Relaxed structures from a DFT study of Se on Si's site at the stacking fault (4,1) on (0001) in SiC (P63mc); 4H polytype

They can include metastable forms, forms that only their symmetry keeps from distorting, and reference structures, such as a clean host or a free molecule. Many lattices were held, and may come from another functional. Learned potentials proposed many of the starting structures, and made any amorphous part.

A periodic cell with the fault and a point defect at one site (108 C, 1 Se and 107 Si atoms), relaxed in r2SCAN:
216
Lattice="9.2277 -5.3276 0 0 10.6552 0 0 0 22.6585" pbc="T T T"
Si 3.111 -0.007 0.005
Si 7.663 2.61 0.007
Si 4.607 2.659 -0.001
Si 6.116 5.32 0.005
Si 1.564 7.938 0.007
Si 4.62 7.986 -0.001
C 7.691 -2.666 1.889
C 3.075 -0.011 1.897
C 6.148 -0.008 1.895
C 7.683 2.647 1.899
C 1.537 2.662 1.889
C 4.612 2.656 1.895
C 0 5.321 1.892
C 3.079 5.32 1.895
C 6.152 5.317 1.898
C 1.544 7.974 1.899
C 4.616 7.984 1.895
C 0 10.623 2.07
Si 4.617 -0.898 2.522
Si 7.69 -0.891 2.519
Si 0 1.792 2.533
Si 3.072 1.771 2.517
Si 6.144 1.763 2.525
Si 1.538 4.436 2.519
Si 4.611 4.43 2.522
Si 0 7.092 2.522
Si 3.083 7.091 2.525
Si 6.155 7.098 2.517
Si 7.663 4.408 2.552
Si 1.564 9.736 2.552
C 4.615 -0.897 4.41
C 7.69 -0.892 4.407
C 0 1.775 4.417
C 3.074 1.769 4.406
C 6.148 1.767 4.411
C 1.537 4.435 4.407
C 4.613 4.431 4.41
C 7.678 4.424 4.429
C 0 7.097 4.409
C 3.08 7.095 4.411
C 6.154 7.096 4.406
C 1.549 9.752 4.429
Si 6.154 -1.782 5.039
Si 1.54 0.881 5.042
Si 4.612 0.879 5.04
Si 7.689 0.882 5.04
Si 3.074 3.545 5.039
Si 0 3.552 5.044
Si 1.539 6.21 5.04
Si 4.616 6.207 5.04
Si 7.688 6.209 5.042
Si 0 8.87 5.046
Si 6.143 3.539 5.052
Si 3.085 8.867 5.052
C 6.153 -1.781 6.932
C 1.538 0.883 6.934
C 4.613 0.882 6.933
C 7.689 0.884 6.933
C 0 3.549 6.935
C 3.075 3.547 6.932
C 6.148 3.544 6.94
C 1.539 6.212 6.933
C 4.615 6.209 6.933
C 7.69 6.211 6.934
C 0 8.874 6.936
C 3.08 8.872 6.94
Si 4.616 -0.893 7.559
Si 7.69 -0.892 7.557
Si 0 1.772 7.557
Si 3.076 1.771 7.557
Si 6.15 1.769 7.559
Si 1.538 4.436 7.557
Si 4.612 4.434 7.559
Si 7.689 4.434 7.558
Si 0 7.098 7.558
Si 3.078 7.097 7.559
Si 6.152 7.099 7.557
Si 1.539 9.762 7.558
C 4.615 -0.89 9.444
C 7.69 -0.891 9.443
C 0 1.773 9.443
C 3.076 1.773 9.443
C 6.152 1.772 9.444
C 1.538 4.437 9.443
C 4.613 4.437 9.444
C 7.69 4.437 9.444
C 0 7.101 9.444
C 3.076 7.1 9.444
C 6.152 7.101 9.443
C 1.538 9.765 9.444
Si 7.69 -2.666 10.069
Si 3.076 -0.002 10.069
Si 6.152 -0.003 10.07
Si 1.538 2.661 10.069
Si 4.614 2.661 10.069
Si 7.69 2.661 10.069
Si 0 5.325 10.069
Si 3.076 5.325 10.07
Si 6.152 5.325 10.069
Si 1.538 7.989 10.069
Si 4.614 7.989 10.069
Si 0 10.653 10.069
C 4.614 -2.665 11.955
C 7.69 -2.665 11.956
C 0 -0.001 11.956
C 3.076 -0.001 11.956
C 6.152 -0.001 11.956
C 1.538 2.663 11.956
C 4.614 2.663 11.956
C 7.69 2.664 11.956
C 0 5.327 11.955
C 3.076 5.327 11.957
C 6.152 5.327 11.956
C 1.538 7.991 11.956
Si 7.69 -4.44 12.581
Si 3.076 -1.776 12.581
Si 6.152 -1.777 12.58
Si 1.538 0.887 12.581
Si 4.614 0.887 12.581
Si 7.69 0.888 12.58
Si 0 3.551 12.58
Si 3.076 3.55 12.58
Si 6.152 3.551 12.581
Si 1.538 6.216 12.58
Si 4.614 6.215 12.58
Si 0 8.879 12.581
C 7.69 -4.439 14.468
C 3.076 -1.775 14.468
C 6.152 -1.776 14.465
C 1.538 0.888 14.468
C 4.613 0.888 14.466
C 7.69 0.89 14.465
C 0 3.553 14.467
C 3.076 3.551 14.465
C 6.152 3.552 14.468
C 1.538 6.217 14.465
C 4.615 6.216 14.466
C 0 8.88 14.468
Si 6.152 -3.551 15.098
Si 1.538 -0.887 15.098
Si 4.615 -0.887 15.096
Si 7.687 -0.885 15.093
Si 0 1.777 15.098
Si 3.076 1.776 15.098
Si 6.151 1.776 15.096
Si 1.54 4.442 15.093
Si 4.612 4.441 15.096
Si 7.69 4.441 15.099
Si 0 7.104 15.096
Si 3.077 7.103 15.095
C 6.153 -3.551 16.99
C 1.539 -0.887 16.992
C 4.617 -0.886 16.986
C 7.685 -0.881 16.98
C 0 1.782 16.991
C 3.075 1.777 16.99
C 6.149 1.776 16.985
C 1.543 4.447 16.98
C 4.611 4.441 16.986
C 7.688 4.441 16.992
C 0 7.106 16.988
C 3.078 7.103 16.985
Si 7.691 -4.437 17.622
Si 3.083 -1.778 17.61
Si 6.154 -1.774 17.618
Si 1.537 0.891 17.622
Si 4.612 0.888 17.618
Si 7.688 0.892 17.617
Si 6.144 3.55 17.61
Si 0 3.57 17.601
Si 3.073 3.553 17.618
Si 1.54 6.22 17.617
Si 4.615 6.216 17.618
Si 0 8.88 17.618
C 7.695 -4.437 19.519
C 3.091 -1.781 19.497
C 6.157 -1.775 19.512
C 1.532 0.89 19.519
C 4.61 0.886 19.511
C 7.686 0.899 19.509
C 6.136 3.546 19.497
C 0 3.589 19.474
C 3.07 3.552 19.512
C 1.542 6.226 19.509
C 4.618 6.214 19.511
C 0 8.881 19.515
Si 6.154 -3.551 20.141
Si 4.621 -0.889 20.136
Si 7.689 -0.874 20.135
Si 0 1.83 20.11
Si 3.073 1.777 20.141
Si 6.144 1.774 20.138
Si 4.607 4.438 20.136
Si 7.671 4.428 20.106
Si 1.538 4.454 20.135
Si 0 7.102 20.14
Si 3.084 7.101 20.138
Si 1.556 9.755 20.106
C 0 2.082 21.929
C 6.161 -3.556 22.03
C 4.63 -0.896 22.024
C 7.668 -0.846 22.022
C 3.067 1.772 22.03
C 6.127 1.757 22.025
C 7.534 4.319 21.98
C 4.598 4.431 22.024
C 1.559 4.481 22.023
C 0 7.1 22.029
C 3.101 7.084 22.025
C 1.693 9.647 21.98
Si 7.68 -2.609 22.648
Si 1.548 2.718 22.648
Se 0.001 10.629 22.644
Si 6.142 0.004 22.656
Si -0.001 5.327 22.652
Si 3.086 5.331 22.656
